Relaxed crystal structures

Tl3PbBr5 (P212121), relaxed in r2SCAN+rVV10:
{"group": "P2_12_12_1", "cell": {"a": 8.442, "b": 9.021, "c": 15.25}, "sites": [["Tl", "4a", 0.0618, 0.0925, 0.2878], ["Tl", "4a", 0.0809, 0.1694, 0.9783], ["Tl", "4a", 0.2204, 0.7051, 0.054], ["Pb", "4a", 0.0723, 0.5395, 0.7947], ["Br", "4a", 0.0821, 0.9985, 0.521], ["Br", "4a", 0.0815, 0.8519, 0.8665], ["Br", "4a", 0.1032, 0.4443, 0.3896], ["Br", "4a", 0.2287, 0.2109, 0.7757], ["Br", "4a", 0.238, 0.3417, 0.1504]]}

Tl3PbCl5 (P212121), relaxed in r2SCAN+rVV10:
{"group": "P2_12_12_1", "cell": {"a": 8.166, "b": 8.596, "c": 14.678}, "sites": [["Tl", "4a", 0.0647, 0.0918, 0.2878], ["Tl", "4a", 0.0859, 0.168, 0.9811], ["Tl", "4a", 0.2232, 0.706, 0.0526], ["Pb", "4a", 0.0703, 0.5348, 0.795], ["Cl", "4a", 0.0784, 0.9991, 0.5183], ["Cl", "4a", 0.0807, 0.8493, 0.866], ["Cl", "4a", 0.1104, 0.4462, 0.3883], ["Cl", "4a", 0.2241, 0.2087, 0.7746], ["Cl", "4a", 0.2482, 0.3396, 0.1533]]}

Na2HfCl6 (P212121), relaxed in r2SCAN+rVV10:
{"group": "P2_12_12_1", "cell": {"a": 11.419, "b": 13.185, "c": 6.096}, "sites": [["Na", "4a", 0.3453, 0.1111, 0.0008], ["Na", "4a", 0.8221, 0.8631, 0.0015], ["Hf", "4a", -0.0005, 0.1254, -0.005], ["Cl", "4a", 0.0035, 0.2769, 0.2295], ["Cl", "4a", 0.1527, 0.0499, 0.2265], ["Cl", "4a", 0.8469, 0.0488, 0.2251], ["Cl", "4a", -0.0126, 0.9722, 0.767], ["Cl", "4a", 0.1579, 0.1911, 0.7615], ["Cl", "4a", 0.855, 0.211, 0.7624]]}

Na2ZrCl6 (P212121), relaxed in r2SCAN+rVV10:
{"group": "P2_12_12_1", "cell": {"a": 11.444, "b": 13.223, "c": 6.108}, "sites": [["Na", "4a", 0.3456, 0.111, 0.0006], ["Na", "4a", 0.8219, 0.863, 0.0011], ["Zr", "4a", 0.9996, 0.1254, 0.9957], ["Cl", "4a", 0.0031, 0.2778, 0.232], ["Cl", "4a", 0.1541, 0.0502, 0.2287], ["Cl", "4a", 0.8463, 0.0478, 0.2272], ["Cl", "4a", 0.987, 0.9713, 0.7661], ["Cl", "4a", 0.159, 0.1912, 0.7605], ["Cl", "4a", 0.8543, 0.2118, 0.7616]]}

Pb3Br2Cl4 (P212121), relaxed in r2SCAN+rVV10:
{"group": "P2_12_12_1", "cell": {"a": 7.69, "b": 13.706, "c": 9.135}, "sites": [["Pb", "4a", 0.2599, 0.0843, 0.3458], ["Pb", "4a", 0.2465, 0.4196, 0.3535], ["Pb", "4a", 0.2512, 0.7456, 0.3523], ["Cl", "4a", 0.8635, 0.082, 0.3222], ["Cl", "4a", 0.8541, 0.4165, 0.3185], ["Cl", "4a", 0.8575, 0.7514, 0.3219], ["Cl", "4a", 0.4819, 0.0843, 0.0921], ["Br", "4a", 0.4712, 0.4172, 0.0792], ["Br", "4a", 0.4716, 0.749, 0.0803]]}

Hg2SiF6 (P212121), relaxed in r2SCAN+rVV10:
{"group": "P2_12_12_1", "cell": {"a": 10.872, "b": 5.366, "c": 8.779}, "sites": [["Hg", "4a", 0.0332, 0.2087, 0.4587], ["Hg", "4a", 0.1348, 0.3204, 0.7093], ["Si", "4a", 0.1667, 0.2138, 0.0775], ["F", "4a", 0.0925, 0.0537, 0.2192], ["F", "4a", 0.031, 0.2425, 0.9835], ["F", "4a", 0.2991, 0.2055, 0.1719], ["F", "4a", 0.2347, 0.3778, 0.9301], ["F", "4a", 0.134, 0.4914, 0.1661], ["F", "4a", 0.1945, -0.0536, -0.0114]]}

PbSn2Cl6 (P212121), relaxed in r2SCAN+rVV10:
{"group": "P2_12_12_1", "cell": {"a": 7.707, "b": 13.216, "c": 9.161}, "sites": [["Pb", "4a", 0.2609, 0.0825, 0.3451], ["Sn", "4a", 0.2633, 0.416, 0.3203], ["Sn", "4a", 0.2756, 0.7444, 0.3285], ["Cl", "4a", 0.8591, 0.0825, 0.3276], ["Cl", "4a", 0.8554, 0.4147, 0.3266], ["Cl", "4a", 0.8572, 0.7517, 0.3244], ["Cl", "4a", 0.4829, 0.0844, 0.098], ["Cl", "4a", 0.4768, 0.4149, 0.0923], ["Cl", "4a", 0.4754, 0.7502, 0.0926]]}

SrGe2Br6 (P212121), relaxed in r2SCAN+rVV10:
{"group": "P2_12_12_1", "cell": {"a": 12.718, "b": 14.4, "c": 6.723}, "sites": [["Ge", "4a", 0.3269, 0.1293, 0.0241], ["Ge", "4a", 0.8491, 0.8767, 0.0299], ["Sr", "4a", 1.0091, 0.1217, 0.0426], ["Br", "4a", -0.0038, 0.2954, 0.2995], ["Br", "4a", 0.1979, 0.0638, 0.2819], ["Br", "4a", 0.8447, 0.0125, 0.2716], ["Br", "4a", 0.9717, 0.9539, 0.7798], ["Br", "4a", 0.187, 0.1952, 0.7907], ["Br", "4a", 0.8474, 0.2186, 0.7852]]}

SrGa2Br6 (Pnma), relaxed in r2SCAN:
{"group": "Pnma", "cell": {"a": 12.772, "b": 9.711, "c": 9.45}, "sites": [["Sr", "4c", 0.0054, 0.25, 0.1276], ["Ga", "4c", 0.019, 0.25, 0.7516], ["Ga", "4c", 0.0202, 0.25, 0.4959], ["Br", "4c", 0.3517, 0.25, 0.1186], ["Br", "4c", 0.3521, 0.25, 0.6299], ["Br", "8d", 0.1087, 0.0669, 0.8803], ["Br", "8d", 0.1086, 0.0677, 0.3703]]}

SrGa2IBr5 (P212121), relaxed in r2SCAN+rVV10:
{"group": "P2_12_12_1", "cell": {"a": 12.667, "b": 9.794, "c": 9.432}, "sites": [["Sr", "4a", 0.0048, 0.2522, 0.3799], ["Ga", "4a", 0.0179, 0.2606, 0.0015], ["Ga", "4a", 0.016, 0.2609, 0.7465], ["Br", "4a", 0.3468, 0.2502, 0.3687], ["Br", "4a", 0.3505, 0.2507, 0.8785], ["I", "4a", 0.1275, 0.067, 0.1258], ["Br", "4a", 0.1058, 0.4432, 0.1322], ["Br", "4a", 0.1052, 0.0753, 0.6266], ["Br", "4a", 0.1077, 0.4369, 0.6172]]}

SrGa2Br5Cl (P212121), relaxed in r2SCAN+rVV10:
{"group": "P2_12_12_1", "cell": {"a": 11.959, "b": 9.378, "c": 9.435}, "sites": [["Sr", "4a", 0.0105, 0.2473, 0.3751], ["Ga", "4a", 0.011, 0.2415, 0.0017], ["Ga", "4a", 0.0143, 0.2422, 0.747], ["Br", "4a", 0.3379, 0.2512, 0.3769], ["Br", "4a", 0.3361, 0.2502, 0.8738], ["Cl", "4a", 0.0965, 0.0637, 0.1289], ["Br", "4a", 0.1124, 0.4292, 0.1256], ["Br", "4a", 0.1142, 0.0586, 0.6207], ["Br", "4a", 0.112, 0.4318, 0.6254]]}

BaGa2Br5Cl (P212121), relaxed in r2SCAN+rVV10:
{"group": "P2_12_12_1", "cell": {"a": 11.694, "b": 9.499, "c": 9.856}, "sites": [["Ba", "4a", 0.0266, 0.2486, 0.375], ["Ga", "4a", 0.0047, 0.2428, 0.9965], ["Ga", "4a", 0.0117, 0.2414, 0.7518], ["Br", "4a", 0.333, 0.2516, 0.3743], ["Br", "4a", 0.3309, 0.2468, 0.8777], ["Cl", "4a", 0.0929, 0.0636, 0.113], ["Br", "4a", 0.1103, 0.4313, 0.1084], ["Br", "4a", 0.1179, 0.06, 0.6365], ["Br", "4a", 0.1143, 0.4305, 0.6422]]}

SrGa2HBr5 (P212121), relaxed in r2SCAN:
{"group": "P2_12_12_1", "cell": {"a": 12.725, "b": 9.309, "c": 9.505}, "sites": [["Sr", "4a", -0.014, 0.2673, 0.3682], ["Ga", "4a", 0.0277, 0.2873, -0.0118], ["Ga", "4a", 0.0333, 0.3406, 0.7386], ["Br", "4a", 0.3611, 0.2188, 0.3523], ["Br", "4a", 0.355, 0.2138, 0.9046], ["Br", "4a", 0.106, 0.0867, 0.1194], ["Br", "4a", 0.1194, 0.4624, 0.1457], ["Br", "4a", 0.1351, 0.1639, 0.6048], ["H", "4a", 0.0654, 0.4878, 0.6758]]}

CaGa2Br5Cl (P212121), relaxed in r2SCAN:
{"group": "P2_12_12_1", "cell": {"a": 12.645, "b": 9.961, "c": 8.985}, "sites": [["Ca", "4a", 0.0133, 0.2139, 0.375], ["Ga", "4a", 0.0234, 0.2567, 0.0082], ["Ga", "4a", 0.0234, 0.2501, 0.7406], ["Br", "4a", 0.3556, 0.2609, 0.3844], ["Br", "4a", 0.3555, 0.2481, 0.8641], ["Cl", "4a", 0.1102, 0.0917, 0.133], ["Br", "4a", 0.1059, 0.4347, 0.1497], ["Br", "4a", 0.1129, 0.0623, 0.623], ["Br", "4a", 0.1069, 0.4192, 0.5918]]}

SrGa2Br5F (P212121), relaxed in r2SCAN:
{"group": "P2_12_12_1", "cell": {"a": 11.509, "b": 10.351, "c": 9.258}, "sites": [["Sr", "4a", 0.0489, 0.2978, 0.384], ["Ga", "4a", 0.0141, 0.2691, 0.0028], ["Ga", "4a", 0.0038, 0.2533, 0.7435], ["Br", "4a", 0.3265, 0.2323, 0.3984], ["Br", "4a", 0.3452, 0.2012, 0.8521], ["Br", "4a", 0.0889, 0.0789, 0.1253], ["Br", "4a", 0.1468, 0.4252, 0.103], ["Br", "4a", 0.0955, 0.0744, 0.6267], ["F", "4a", 0.0774, 0.374, 0.6265]]}

CaGa2Br5Cl (P212121), relaxed in r2SCAN:
{"group": "P2_12_12_1", "cell": {"a": 12.778, "b": 9.835, "c": 9.007}, "sites": [["Ca", "4a", 0.0095, 0.287, 0.3789], ["Ga", "4a", 0.0266, 0.2525, 0.007], ["Ga", "4a", 0.0221, 0.256, 0.7402], ["Br", "4a", 0.3545, 0.2418, 0.3801], ["Br", "4a", 0.3594, 0.2437, 0.8682], ["Br", "4a", 0.1079, 0.0704, 0.1459], ["Br", "4a", 0.1208, 0.4294, 0.136], ["Br", "4a", 0.1092, 0.0861, 0.5947], ["Cl", "4a", 0.0959, 0.4349, 0.6177]]}

CaGa2Br5Cl (P212121), relaxed in r2SCAN+rVV10:
{"group": "P2_12_12_1", "cell": {"a": 12.147, "b": 9.543, "c": 8.997}, "sites": [["Ca", "4a", 0.0101, 0.229, 0.3738], ["Ga", "4a", 0.0193, 0.2482, 0.0076], ["Ga", "4a", 0.0198, 0.2476, 0.7415], ["Br", "4a", 0.3461, 0.2554, 0.3858], ["Br", "4a", 0.3443, 0.2486, 0.8652], ["Cl", "4a", 0.1065, 0.0771, 0.138], ["Br", "4a", 0.1114, 0.4318, 0.1461], ["Br", "4a", 0.1142, 0.0595, 0.6144], ["Br", "4a", 0.1093, 0.4291, 0.6015]]}

CaGa2Br5Cl (P1), relaxed in r2SCAN+rVV10:
{"group": "P1", "cell": {"a": 6.724, "b": 6.726, "c": 8.174, "alpha": 114.58, "beta": 65.46, "gamma": 119.45}, "sites": [["Ca", "1a", 0.333, 0.667, 0], ["Ga", "1a", 0.9514, 0.0466, 0.1579], ["Ga", "1a", 0.0606, 0.9417, 0.829], ["Cl", "1a", 0.2174, 0.05, 0.2608], ["Br", "1a", 0.9277, 0.4266, 0.2769], ["Br", "1a", 0.5731, 0.7607, 0.2699], ["Br", "1a", 0.1119, 0.5755, 0.7165], ["Br", "1a", 0.7531, 0.8946, 0.7238], ["Br", "1a", 0.4205, 0.245, 0.7176]]}

CaGa2Br5Cl (Pnma), relaxed in r2SCAN+rVV10:
{"group": "Pnma", "cell": {"a": 12.255, "b": 9.508, "c": 9.009}, "sites": [["Ca", "4c", 0.002, 0.25, 0.1277], ["Ga", "4c", 0.0184, 0.25, 0.4908], ["Ga", "4c", 0.0182, 0.25, 0.7562], ["Cl", "4c", 0.3584, 0.25, 0.1337], ["Br", "4c", 0.3441, 0.25, 0.6182], ["Br", "8d", 0.1107, 0.0653, 0.358], ["Br", "8d", 0.113, 0.067, 0.8913]]}
